Crystal record: Ag2ZnZrTe4 (I-4)

This crystal was derived from Ag2ZnSnTe4 (I-4; itself a constructed crystal) by replacing Sn by Zr.

How was it computed?
The geometry is from r2SCAN (500 eV cutoff) under symmetry constraints. Values from the hybrid HSE06, PBEsol and the machine-learned potential SevenNet-l3i5 follow a separate relaxation.

Computing times, on virtual CPUs of a shared AMD EPYC server
Method | k-points | One run
r2SCAN | 8×8×8 | 4.2 min on 1 CPU
PBEsol | 8×8×8 | 2.5 min on 1 CPU
r2SCAN+SOC | 8×8×8 | 3.1 min on 4 CPUs
HSE06 | 8×8×8 | 81 s on 16 CPUs
SevenNet-l3i5 | n/a | under 1 s on 1 CPU
One run is the wall time to compute the 8-atom cell from scratch, at fixed geometry with those k-points, plus any analysis of its bands, orbitals and charges, which differs between methods.

Spin-orbit coupling is left out of the properties listed below, though the crystal holds Te.

Where are the atoms?
The crystal is tetragonal (I-4). Its primitive cell in extended XYZ format, in Å:
8
Lattice="-3.2008 -3.2008 6.3009 3.2008 3.2008 6.3009 -3.2008 3.2008 -6.3009" pbc="T T T"
Zn 0 0 6.301
Ag 0 0 0
Ag 0 3.201 3.15
Zr -3.201 0 3.15
Te -1.651 4.718 -1.529
Te -1.684 1.651 1.529
Te -1.55 -1.517 4.772
Te -1.517 1.55 7.83

Zr has 4 Te at 2.77 Å; Zn has 4 Te at 2.65 Å; Ag has 4 Te at 2.80 to 2.81 Å.

What is known of its stability?
At 0 K, r2SCAN finds no imaginary vibration at the zone centre.

What does the calculation predict?
Property | r2SCAN | HSE06 | PBEsol | SevenNet-l3i5
Band gap (eV) | 1.00 | 1.46 | 0.67 | n/a
Formation energy (eV/atom) | −0.465 | −0.511 | −0.288 | −0.374
Volume per atom (Å³) | 32.28 | 32.61 | 31.02 | 33.59
Bulk modulus (GPa) | n/a | n/a | 48 | 37
Harmonic-mean electron mass (m_e) | 0.510 | 0.487 | 0.479 | n/a
Harmonic-mean hole mass (m_e) | 0.53 | 0.52 | 0.45 | n/a
Shear modulus (GPa) | n/a | n/a | 9 | 8

In r2SCAN the gap is indirect; the valence edge is mainly Te p; the conduction edge is mainly Zr d.